Relaxed structures from a DFT study of SO2 adsorbed on bare Si(100), with buckled dimers (p(2×2))

They can include metastable forms and reference structures, such as a clean host or a free molecule. Learned potentials proposed many of the starting structures, and made any amorphous part.

A slab (H16O2SSi56), relaxed in r2SCAN+rVV10 with the first 32 atoms held:
75
Lattice="10.8715 0 0 0 10.8715 0 0 0 26" pbc="T T F"
H 0.814 0.797 5.007
H 6.227 0.815 5
H 1.92 1.904 5.007
H 7.338 1.927 5
H 3.515 3.532 5.007
H 8.969 3.509 5
H 4.622 4.638 5.007
H 10.08 4.62 5
H 6.25 6.233 5.007
H 0.791 6.251 5
H 7.356 7.339 5.007
H 1.903 7.362 5
H 3.533 8.945 5
H 8.951 8.968 5.007
H 4.644 10.056 5
H 10.057 10.074 5.007
Si 0 0 5.929
Si 5.436 0 5.929
Si 2.718 2.718 5.929
Si 8.154 2.718 5.929
Si 0 5.436 5.929
Si 5.436 5.436 5.929
Si 2.718 8.154 5.929
Si 8.154 8.154 5.929
Si 4.077 1.359 7.287
Si 9.513 1.359 7.287
Si 1.359 4.077 7.287
Si 6.795 4.077 7.287
Si 4.077 6.795 7.287
Si 9.513 6.795 7.287
Si 1.359 9.513 7.287
Si 6.795 9.513 7.287
Si 2.73 0.013 8.643
Si 5.481 2.651 8.646
Si 10.853 2.755 8.646
Si 2.698 5.448 8.639
Si 8.181 5.419 8.629
Si 5.396 8.201 8.635
Si 8.14 0.006 8.655
Si 0.006 8.126 8.657
Si 4.09 4.04 9.879
Si 6.806 6.827 9.87
Si 1.369 1.396 9.95
Si 9.487 9.492 9.965
Si 6.808 1.31 10.124
Si 9.506 4.078 10.075
Si 1.351 6.778 10.079
Si 4.076 9.572 10.071
Si 5.507 5.38 11.112
Si 10.869 0.01 11.245
Si 2.745 2.759 11.304
Si 8.114 8.121 11.313
Si 2.691 8.225 11.405
Si 8.175 2.691 11.479
Si 10.833 5.451 11.493
Si 5.452 10.823 11.579
Si 4.186 6.763 12.455
Si 6.865 4.244 12.673
Si 9.638 1.327 12.774
Si 4.086 1.464 12.849
Si 1.281 3.935 12.768
Si 9.401 6.842 12.769
Si 1.23 9.53 12.758
Si 6.741 9.276 12.94
Si 1.977 0.736 13.518
Si 3.197 5.016 13.547
Si 8.849 10.115 13.522
Si 4.952 3.48 13.781
Si 6.003 7.124 13.914
Si 10.421 8.545 14.098
Si 0.396 2.281 14.234
Si 7.894 5.719 14.204
O 5.121 6.667 15.439
O 5.042 4.045 15.479
S 4.196 5.405 15.696
